Relaxed structures from a DFT study of interstitial H near the interface of amorphous HfO2 on amorphous Al2O3

They can include metastable forms and reference structures, such as a clean host or a free molecule. Learned potentials proposed many of the starting structures, and made any amorphous part.

A periodic cell (Al52HHf40O158, net moment 1 μB), relaxed in r2SCAN:
251
Lattice="11 0 0 0 11 0 0 0 23.3476" pbc="T T T"
O 0.758 4.615 0.11
H 6.024 8.587 0.094
Hf 10.933 6.653 0.209
O 2.466 0.442 0.385
Hf 4.764 2.271 0.445
O 3.829 5.56 0.549
Hf 1.335 9.761 0.52
O 9.723 3.041 0.559
O 6.876 7.187 0.68
Hf 8.197 1.814 0.792
Hf 4.595 10.042 1.034
O 9.68 8.053 1.202
Hf 7.887 8.976 1.171
O 1.299 7.832 1.383
O 4.334 7.857 1.437
O 8.452 10.932 1.451
O 7.442 5.006 1.622
O 1.114 2.107 1.691
O 5.065 3.74 1.947
Hf 5.373 5.841 1.929
O 4.44 1.071 2
O 10.147 5.638 2.03
Hf 0.073 3.863 2.18
O 6.178 9.812 2.209
O 3.016 9.925 2.307
O 0.515 10.179 2.322
O 7.077 1.786 2.59
Hf 2.371 0.87 2.766
Hf 10.68 8.409 3.016
O 1.643 4.534 3.075
Hf 2.878 7.991 3.102
O 8.43 9.115 3.237
Hf 8.462 5.309 3.352
O 3.914 6.296 3.392
O 9.579 3.516 3.543
O 6.629 6.523 3.525
Hf 7.398 10.968 3.528
Hf 5.38 2.679 3.68
O 1.187 7.316 3.9
O 3.566 1.864 4.132
O 9.454 7.009 4.138
O 7.115 3.982 4.34
O 9.07 0.654 4.446
O 1.344 0.928 4.468
O 4.568 4.253 4.633
Hf 2.652 5.141 4.661
Hf 7.57 7.957 4.788
O 3.446 8.829 4.757
O 10.765 9.201 4.915
O 6.542 1.541 5.091
Hf 8.48 2.571 5.069
O 6.704 9.863 5.185
Hf 10.83 0.11 5.443
O 1.954 3.49 5.577
Hf 5.753 5.596 5.647
O 7.794 6.036 5.724
O 5.824 7.626 5.874
O 10.069 5.02 6.019
Hf 10.618 7.189 5.985
O 4.264 0.296 6.086
Hf 2.687 1.629 6.133
O 1.358 5.992 6.089
Hf 4.721 9.308 6.132
O 10.34 2.122 6.197
O 8.747 8.457 6.306
O 3.84 5.966 6.436
O 1.465 0.015 6.811
O 8.101 3.176 6.925
O 4.404 2.842 7.007
Hf 0.634 4.109 6.993
Hf 5.706 1.264 7.21
O 0.984 8.226 7.254
O 9.924 10.628 7.344
Hf 7.921 9.834 7.44
O 7.766 0.828 7.468
O 6.3 5.04 7.517
Hf 8.48 5.113 7.455
Hf 2.553 6.932 7.705
O 1.629 2.42 7.833
O 9.782 6.79 7.836
O 3.709 8.702 7.839
O 5.882 10.166 7.801
Hf 9.456 1.784 8.074
Hf 0.657 9.937 8.33
O 10.085 3.81 8.405
O 1.525 5.291 8.412
Hf 4.93 4.045 8.646
O 3.872 0.818 8.67
O 6.04 2.35 8.949
O 8.354 9.191 9.246
O 10.99 0.804 9.349
O 4.127 5.907 9.284
Hf 4.284 9.953 9.44
O 8.369 5.484 9.505
Hf 2.207 1.668 9.622
O 3.216 3.509 9.684
O 2.121 10.347 9.728
Hf 9.448 7.319 9.792
O 2.224 7.296 9.92
O 10.994 8.684 9.873
O 8.876 2.182 9.972
O 5.777 8.456 10.01
Hf 2.186 5.202 10.297
O 0.797 3.748 10.538
Hf 9.575 4.057 10.499
O 5.825 10.939 10.481
O 5.612 3.992 10.779
Hf 5.569 1.889 10.886
Hf 4.523 7.142 10.861
O 10.532 6.034 10.97
Hf 7.268 9.586 10.997
O 3.618 8.955 11.232
Hf 10.179 0.847 11.277
O 3.687 1.491 11.26
Hf 1.507 8.888 11.334
O 8.389 7.858 11.437
O 1.26 1.431 11.595
O 8.239 0.268 11.725
O 8.234 4.428 12.02
Al 6.505 4.76 12.039
O 3.209 5.939 12
O 6.136 6.499 12.001
O 10.148 2.704 12.103
O 10.958 10.099 12.075
Al 0.855 3.165 12.221
Al 2.713 1.196 12.74
O 6.445 2.059 12.693
Al 10.73 6.266 12.735
O 1.101 7.441 12.802
Al 7.492 7.331 12.928
O 6.856 9.088 12.949
O 0.633 4.772 13.076
O 2.103 10.435 13.202
Al 8.097 1.304 13.303
O 2.226 2.905 13.354
O 9.055 6.327 13.53
Al 2.719 6.594 13.612
O 4.212 0.632 13.667
O 9.803 0.714 13.654
O 6.561 4.581 13.826
Al 0.314 10.646 13.847
Al 8.35 4.522 13.944
O 3.51 8.179 13.983
Al 5.607 1.518 14.195
O 8.605 2.786 14.272
Al 3.548 9.997 14.26
O 7.006 0.444 14.505
O 4.348 5.853 14.469
Al 6.814 9.675 14.63
Al 1.506 4.073 14.665
O 6.731 7.301 14.699
O 0.847 1.18 14.863
Al 10.197 2.095 14.887
Al 4.873 7.521 14.996
Al 5.363 4.593 15.101
O 1.921 5.827 15.059
O 10.798 9.613 15.188
O 10.81 3.791 15.313
O 5.156 9.48 15.267
O 5.206 2.792 15.367
O 8.205 9.152 15.597
O 8.393 5.178 15.763
Al 8.182 7.274 15.848
O 3.016 10.761 15.787
Al 2.157 1.316 16.039
O 2.375 3.174 15.981
O 9.954 7.054 16.175
O 9.628 1.191 16.299
Al 9.299 10.393 16.327
Al 10.213 5.155 16.406
Al 0.027 8.432 16.482
O 4.283 7.344 16.663
Al 2.237 6.245 16.796
O 5.825 4.862 16.854
Al 4.307 10.289 17.005
Al 5.473 2.39 17.141
O 1.597 7.913 17.148
O 5.252 0.72 17.275
Al 7.612 4.616 17.299
O 0.684 5.493 17.332
O 7.223 2.813 17.355
O 7.327 7.138 17.444
Al 8.502 1.63 17.55
O 10.334 9.687 17.615
O 7.992 10.954 17.58
O 2.423 1.537 17.754
Al 2.501 3.377 17.775
Al 5.592 7.613 17.787
O 9.541 4.313 17.89
O 3.157 5.17 17.878
O 5.511 9.331 18.025
O 2.934 10.08 18.238
O 4.366 3.152 18.387
Al 4.865 4.959 18.418
Al 2.072 8.666 18.681
Al 6.881 10.221 18.689
O 1.122 3.552 18.933
Al 0.103 5.059 19.006
O 7.583 5.084 19.044
O 9.149 2.006 19.124
O 5.295 6.564 19.143
Al 8 6.92 19.201
Al 10.658 10.364 19.235
Al 2.637 0.539 19.273
O 9.739 6.723 19.321
O 7.703 8.817 19.45
O 0.806 0.636 19.588
Al 8.797 3.797 19.559
O 0.617 8.948 19.663
O 6.703 0.451 20.046
O 1.099 6.23 19.98
O 3.019 7.963 19.965
Al 0.922 2.336 20.203
O 5.316 4.419 20.244
O 2.688 2.053 20.302
Al 3.915 3.259 20.443
Al 10.905 7.486 20.353
O 9.384 10.705 20.378
Al 8.277 1.245 20.524
O 10.242 4.176 20.544
O 3.732 10.728 20.57
O 7.805 2.999 20.822
Al 2.646 6.386 20.808
Al 5.731 6.078 20.922
O 7.282 6.954 20.953
Al 3.955 8.973 21.108
Al 5.301 0.318 21.225
O 2.967 4.637 21.172
Al 7.245 8.693 21.151
O 5.663 9.405 21.297
O 5.024 2.252 21.458
Al 6.373 3.479 21.612
O 4.391 7.023 21.68
O 0.503 2.447 21.956
O 10.69 7.858 22.027
Al 9.47 10.497 22.128
O 8.525 0.989 22.3
Al 10.353 3.897 22.382
O 6.37 5.083 22.36
O 2.008 6.565 22.525
O 8.234 9.281 22.485
O 9.349 5.453 22.762
O 3.224 9.03 22.827
O 0.018 10.652 22.814
O 5.322 0.349 23.031
Al 2.535 4.744 22.951
Al 1.545 1.892 23.297
O 6.663 2.74 23.286
O 2.957 3.018 23.262
Al 7.704 5.697 23.338
Al 3.534 7.24 23.282

A periodic cell (Al52HHf40O158, charge +1), relaxed in r2SCAN:
251
Lattice="11 0 0 0 11 0 0 0 23.3476" pbc="T T T"
O 0.75 4.451 0.115
O 2.317 0.216 0.19
Hf 0.095 6.484 0.246
Hf 1.195 9.392 0.254
O 3.768 5.304 0.441
Hf 4.628 2.463 0.501
O 9.694 3.044 0.497
O 7.27 7.324 0.603
Hf 4.886 9.625 0.673
Hf 8.159 1.854 0.823
O 1.831 7.506 1.102
Hf 8.276 8.948 1.112
O 4.531 7.637 1.163
O 10.236 8.25 1.172
O 8.676 0.019 1.494
O 7.537 4.984 1.543
O 1.038 1.866 1.689
O 6.474 9.796 1.755
Hf 5.409 5.796 1.862
O 5.132 3.818 2.013
O 10.26 5.627 2.001
O 4.26 1.42 2.062
O 3.59 9.932 2.124
Hf 0.113 3.727 2.154
O 1.095 9.773 2.328
O 7.013 1.728 2.608
Hf 2.415 0.671 2.754
Hf 2.987 8.073 2.915
O 1.679 4.389 3.026
Hf 10.793 8.292 3.205
O 8.552 9.037 3.186
Hf 8.471 5.259 3.298
O 3.959 6.343 3.3
O 6.667 6.482 3.437
Hf 7.474 10.904 3.378
O 9.573 3.47 3.511
Hf 5.256 2.625 3.705
O 1.355 7.166 3.69
O 3.492 1.769 4.225
O 9.49 6.935 4.179
O 7.136 4.005 4.333
O 1.262 0.842 4.397
O 8.991 0.6 4.509
O 4.495 4.257 4.613
Hf 2.577 5.242 4.583
Hf 7.483 7.943 4.716
O 3.301 8.935 4.65
O 6.415 9.787 4.705
O 10.838 9.165 4.973
Hf 8.396 2.549 5.087
O 6.459 1.619 5.186
Hf 10.804 0.13 5.491
O 1.927 3.559 5.577
Hf 5.688 5.59 5.642
O 7.719 6.11 5.792
O 5.726 7.624 5.763
O 1.258 6.067 6.04
Hf 4.642 9.333 5.991
O 4.206 0.3 6.138
O 9.993 5.081 6.15
Hf 10.456 7.178 6.137
Hf 2.655 1.667 6.154
O 10.302 2.12 6.2
O 8.613 8.621 6.199
O 3.76 6.013 6.365
O 1.426 0.043 6.839
O 8.07 3.179 6.944
O 4.34 2.836 7.039
Hf 0.606 4.125 6.996
Hf 5.68 1.262 7.211
O 0.879 8.211 7.327
O 9.913 10.628 7.407
O 7.748 0.82 7.52
O 6.215 5.03 7.514
Hf 8.373 5.115 7.516
Hf 7.938 9.835 7.583
Hf 2.503 6.963 7.672
O 5.898 10.116 7.672
O 3.658 8.723 7.769
O 1.577 2.45 7.854
O 9.534 6.931 7.892
Hf 9.438 1.803 8.108
O 10.044 3.817 8.439
O 1.477 5.323 8.392
Hf 0.64 9.947 8.374
O 3.854 0.797 8.682
Hf 4.882 4.025 8.682
O 6.016 2.352 8.959
O 4.101 5.907 9.282
O 10.982 0.816 9.382
O 8.378 9.252 9.382
Hf 4.26 9.917 9.396
Hf 2.199 1.667 9.628
O 8.336 5.475 9.564
O 3.16 3.529 9.689
O 2.115 10.341 9.753
O 2.2 7.317 9.904
Hf 9.41 7.335 9.893
O 10.971 8.689 9.922
O 8.846 2.172 10.008
O 5.775 8.441 9.991
Hf 2.15 5.235 10.288
O 5.816 10.927 10.425
Hf 9.558 4.048 10.534
O 0.761 3.785 10.566
O 5.589 3.977 10.807
Hf 5.595 1.872 10.899
Hf 4.529 7.127 10.861
O 10.51 6.044 11.016
Hf 7.219 9.599 11.069
O 3.625 8.944 11.221
Hf 10.169 0.836 11.306
O 3.701 1.525 11.251
Hf 1.506 8.886 11.353
O 8.35 7.865 11.507
O 1.266 1.44 11.593
O 8.216 0.264 11.776
O 3.186 5.947 11.992
O 6.119 6.48 12.035
O 10.144 2.69 12.13
O 8.223 4.421 12.065
Al 6.489 4.736 12.076
O 10.964 10.106 12.107
Al 0.852 3.168 12.234
Al 2.727 1.203 12.726
O 6.463 2.071 12.714
Al 10.723 6.267 12.779
O 1.097 7.442 12.826
Al 7.46 7.315 12.982
O 6.798 9.079 13.002
O 0.62 4.768 13.107
O 2.113 10.445 13.217
Al 8.105 1.311 13.344
O 2.224 2.9 13.368
O 4.251 0.618 13.615
O 9.044 6.326 13.573
Al 2.714 6.597 13.611
O 9.803 0.711 13.69
O 6.551 4.553 13.87
Al 0.319 10.649 13.876
Al 8.345 4.517 13.983
O 3.53 8.178 13.983
Al 5.611 1.524 14.192
Al 3.572 10.004 14.244
O 8.61 2.785 14.317
O 6.999 0.452 14.546
O 4.348 5.827 14.472
Al 1.502 4.088 14.673
O 6.725 7.281 14.743
Al 6.809 9.685 14.671
O 0.849 1.181 14.892
Al 10.204 2.092 14.922
Al 4.869 7.492 15.004
Al 5.35 4.569 15.138
O 1.931 5.836 15.063
O 10.805 9.613 15.214
O 10.818 3.785 15.347
O 5.153 9.479 15.307
O 5.201 2.741 15.43
O 8.204 9.155 15.621
O 8.405 5.179 15.8
O 3.096 10.84 15.759
Al 8.189 7.275 15.883
Al 2.185 1.35 16.02
O 2.399 3.2 15.977
O 9.963 7.046 16.209
O 9.637 1.183 16.338
Al 10.241 5.168 16.425
Al 9.293 10.387 16.368
Al 0.033 8.424 16.493
O 4.253 7.289 16.667
Al 2.303 6.252 16.795
O 5.834 4.879 16.876
Al 4.323 10.282 16.987
O 1.598 7.896 17.139
Al 5.51 2.342 17.193
Al 7.616 4.656 17.33
O 0.748 5.457 17.326
O 7.238 2.836 17.377
O 5.341 0.66 17.481
O 7.332 7.175 17.477
Al 8.507 1.638 17.576
O 10.321 9.652 17.639
O 7.994 10.963 17.643
O 2.519 1.544 17.727
Al 2.537 3.386 17.759
Al 5.578 7.592 17.784
O 9.595 4.39 17.947
O 3.191 5.161 17.924
O 5.454 9.293 18.005
O 2.921 10.049 18.164
O 4.412 3.145 18.421
Al 4.911 4.963 18.455
Al 2.084 8.638 18.663
Al 6.729 10.322 18.669
O 1.175 3.49 18.937
Al 0.178 4.981 18.989
O 9.103 2.068 19.148
O 7.606 5.141 19.068
Al 2.688 0.476 19.206
O 5.335 6.568 19.168
Al 10.67 10.349 19.23
Al 7.938 7.029 19.273
O 0.856 0.601 19.506
O 9.636 7.042 19.547
O 7.465 8.91 19.547
Al 8.808 3.864 19.589
O 0.69 8.994 19.701
O 1.068 6.258 19.902
O 3.064 7.878 19.881
O 6.654 0.433 20.157
Al 1.009 2.248 20.168
O 2.764 1.924 20.292
Al 3.977 3.183 20.342
O 5.363 4.423 20.274
O 9.443 10.803 20.393
Al 8.239 1.29 20.541
O 10.26 4.28 20.519
Al 10.982 7.561 20.455
O 3.847 10.578 20.486
Al 2.662 6.265 20.683
O 7.863 3.072 20.907
O 2.947 4.49 21.02
Al 5.731 6.07 20.969
O 7.247 6.993 21.039
Al 3.975 8.834 21.099
Al 5.211 0.413 21.281
Al 7.224 8.733 21.272
O 5.067 2.264 21.407
Al 6.384 3.496 21.661
O 4.306 6.92 21.659
O 0.388 2.386 21.838
O 5.628 9.324 21.827
Al 9.524 10.664 22.135
O 0.125 8.069 22.183
O 8.421 1.01 22.325
Al 10.334 3.873 22.31
O 1.923 6.268 22.349
O 6.392 5.107 22.432
O 8.429 9.314 22.439
O 9.465 5.54 22.705
O 3.08 8.883 22.698
Al 2.477 4.507 22.803
O 0.012 10.922 22.972
O 4.853 0.436 23.057
H 3.222 0.28 23.154
Al 1.2 1.595 23.245
O 2.756 2.764 23.153
O 6.58 2.69 23.305
Al 7.801 5.771 23.288
Al 3.308 7.02 23.283

A periodic cell (Al52HHf40O158, charge +1), relaxed in r2SCAN:
251
Lattice="11 0 0 0 11 0 0 0 23.3476" pbc="T T T"
Al 7.789 5.698 -0.001
Al 3.304 7.121 0.08
O 0.769 4.491 0.162
Hf 0.055 6.526 0.268
Hf 1.18 9.476 0.36
O 2.419 0.143 0.471
Hf 4.699 2.252 0.469
O 9.673 3.051 0.524
O 3.769 5.415 0.545
O 7.146 7.24 0.606
Hf 8.158 1.828 0.818
Hf 4.525 9.962 1.04
Hf 8.075 8.921 1.102
O 1.752 7.58 1.181
O 10.062 8.21 1.157
O 4.436 7.788 1.372
O 8.594 10.966 1.455
O 7.465 4.941 1.597
O 1 1.921 1.695
O 6.323 9.788 1.832
Hf 5.353 5.776 1.889
O 4.394 1.076 2.008
O 5.05 3.704 1.969
O 10.178 5.611 2.009
Hf 0.073 3.753 2.176
O 0.845 9.879 2.337
O 7.031 1.731 2.599
O 3.388 9.898 2.671
Hf 2.333 0.706 2.778
O 1.637 4.404 3.067
Hf 2.886 7.952 3.112
Hf 10.64 8.356 3.169
O 8.45 9.027 3.179
Hf 8.429 5.243 3.349
O 3.896 6.235 3.347
Hf 7.386 10.88 3.398
O 9.544 3.462 3.547
O 6.597 6.443 3.491
Hf 5.293 2.6 3.692
O 1.147 7.19 3.709
O 3.474 1.809 4.135
O 9.414 6.946 4.179
O 7.085 3.938 4.343
O 8.972 0.551 4.486
O 1.256 0.839 4.456
O 4.517 4.196 4.628
Hf 2.609 5.11 4.642
Hf 7.455 7.91 4.743
O 6.35 9.726 4.73
O 3.204 8.482 4.988
O 10.761 9.155 4.996
O 6.464 1.518 5.144
Hf 8.393 2.496 5.075
Hf 10.762 0.101 5.506
O 1.889 3.477 5.581
Hf 5.712 5.529 5.662
O 7.743 6.018 5.747
O 5.751 7.558 5.871
O 1.325 6.03 6.05
Hf 4.635 9.259 6.039
O 4.178 0.239 6.067
Hf 2.63 1.604 6.123
O 10.048 5.066 6.13
Hf 10.526 7.16 6.091
O 10.278 2.074 6.201
O 8.57 8.585 6.227
O 3.809 5.821 6.49
O 1.414 0.004 6.84
O 8.084 3.161 6.923
O 4.334 2.792 6.992
Hf 0.623 4.109 7.028
Hf 5.644 1.215 7.197
O 0.909 8.19 7.319
O 9.895 10.606 7.418
O 7.722 0.805 7.509
O 6.273 4.998 7.538
Hf 8.418 5.097 7.498
Hf 7.918 9.815 7.589
Hf 2.546 6.938 7.668
O 5.876 10.095 7.685
O 1.593 2.412 7.844
O 9.587 6.909 7.861
O 3.696 8.678 7.851
Hf 9.411 1.784 8.103
O 10.052 3.797 8.427
O 1.488 5.318 8.409
Hf 0.637 9.917 8.371
O 3.854 0.769 8.64
Hf 4.856 4.021 8.619
O 5.986 2.349 8.921
O 4.104 5.89 9.299
O 10.976 0.807 9.374
O 8.386 9.234 9.38
Hf 4.277 9.917 9.426
O 8.362 5.474 9.547
Hf 2.209 1.639 9.612
O 3.168 3.501 9.697
O 2.115 10.333 9.749
O 2.207 7.302 9.924
Hf 9.415 7.324 9.871
O 10.979 8.675 9.922
O 8.838 2.179 10.005
O 5.791 8.446 10.015
Hf 2.17 5.228 10.303
O 5.857 10.942 10.403
Hf 9.568 4.051 10.529
O 0.755 3.796 10.557
O 5.61 3.982 10.785
Hf 5.608 1.89 10.874
Hf 4.538 7.123 10.862
O 10.51 6.05 11.017
Hf 7.239 9.6 11.072
O 3.727 1.464 11.236
O 3.633 8.941 11.231
Hf 10.179 0.836 11.294
Hf 1.517 8.882 11.345
O 8.363 7.863 11.504
O 1.28 1.448 11.578
O 8.234 0.268 11.773
O 3.202 5.958 12.013
O 6.129 6.486 12.032
O 10.155 2.686 12.129
O 8.239 4.432 12.059
Al 6.503 4.742 12.059
O 10.973 10.112 12.099
Al 0.86 3.173 12.218
Al 2.736 1.216 12.713
O 6.465 2.077 12.702
Al 10.729 6.283 12.773
O 1.105 7.457 12.83
Al 7.467 7.323 12.979
O 6.809 9.088 13.005
O 0.626 4.78 13.094
O 2.127 10.452 13.206
Al 8.115 1.323 13.334
O 2.255 2.934 13.324
O 9.054 6.34 13.578
Al 2.729 6.635 13.619
O 4.22 0.667 13.684
O 9.802 0.706 13.7
O 6.566 4.586 13.858
Al 0.335 10.66 13.855
Al 8.357 4.535 13.974
O 3.54 8.209 14.006
Al 5.622 1.551 14.197
O 8.626 2.803 14.305
Al 3.561 10.024 14.271
O 7.01 0.473 14.537
O 4.354 5.872 14.5
Al 1.522 4.128 14.638
O 6.738 7.296 14.75
Al 6.83 9.708 14.67
O 0.88 1.22 14.815
Al 10.225 2.116 14.896
Al 4.889 7.533 15.023
Al 5.365 4.607 15.127
O 1.924 5.884 15.062
O 10.843 9.639 15.221
O 10.848 3.806 15.343
O 5.175 9.511 15.321
O 5.223 2.8 15.398
O 8.235 9.165 15.603
O 8.426 5.192 15.798
O 3.048 10.794 15.807
Al 2.221 1.389 15.931
O 2.447 3.251 15.917
Al 8.217 7.284 15.868
O 9.99 7.069 16.209
O 9.686 1.206 16.322
Al 9.345 10.406 16.32
Al 10.261 5.178 16.425
Al 0.066 8.445 16.508
O 4.295 7.365 16.694
Al 2.299 6.302 16.794
O 5.843 4.877 16.885
Al 4.37 10.3 16.994
Al 5.51 2.406 17.161
O 1.644 7.961 17.185
O 5.278 0.739 17.347
Al 7.632 4.658 17.325
O 0.75 5.519 17.339
O 7.257 2.845 17.366
Al 8.531 1.65 17.544
O 7.369 7.151 17.478
O 2.396 1.621 17.641
O 10.332 9.67 17.635
O 8.023 10.974 17.577
Al 2.504 3.46 17.713
Al 5.624 7.609 17.814
O 9.617 4.382 17.941
O 3.202 5.202 17.876
O 5.543 9.332 18.05
O 3.016 10.12 18.3
O 4.368 3.157 18.404
Al 4.894 4.969 18.451
Al 2.14 8.682 18.727
Al 6.922 10.226 18.681
O 1.199 3.585 18.946
Al 0.157 5.083 19.015
Al 2.517 0.623 19.064
O 9.149 2.04 19.122
O 7.637 5.117 19.069
O 5.321 6.566 19.177
Al 8.056 6.954 19.244
Al 10.652 10.368 19.228
O 0.764 0.694 19.483
O 9.783 6.831 19.501
O 7.743 8.853 19.478
Al 8.839 3.825 19.577
O 0.691 9.018 19.702
O 1.149 6.261 19.964
O 3.082 7.92 19.978
O 6.733 0.416 20.067
Al 0.931 2.371 20.2
O 2.713 1.938 20.26
O 5.356 4.402 20.26
Al 3.97 3.164 20.355
O 9.446 10.777 20.416
Al 8.288 1.28 20.524
O 10.31 4.162 20.544
Al 0.036 7.557 20.47
O 7.846 3.033 20.849
Al 2.708 6.272 20.789
O 3.693 10.646 20.778
Al 5.772 6.056 20.963
O 7.296 6.973 20.964
O 2.991 4.49 21.122
Al 4.048 8.733 21.232
Al 7.309 8.702 21.178
Al 5.405 0.289 21.295
O 5.075 2.183 21.381
O 5.7 9.374 21.4
H 3.121 0.036 21.457
Al 6.384 3.462 21.631
O 4.372 6.93 21.734
O 0.485 2.393 21.931
O 0.089 8.067 22.183
Al 9.525 10.634 22.167
O 8.449 1.011 22.309
Al 10.381 3.855 22.375
O 6.434 5.077 22.383
O 1.969 6.325 22.435
O 8.386 9.301 22.443
O 9.456 5.514 22.719
O 3.167 8.924 22.82
Al 2.521 4.535 22.908
O 0.07 10.939 22.903
O 5.21 0.338 23.052
O 2.843 2.769 23.231
Al 1.331 1.541 23.308
O 6.604 2.705 23.287
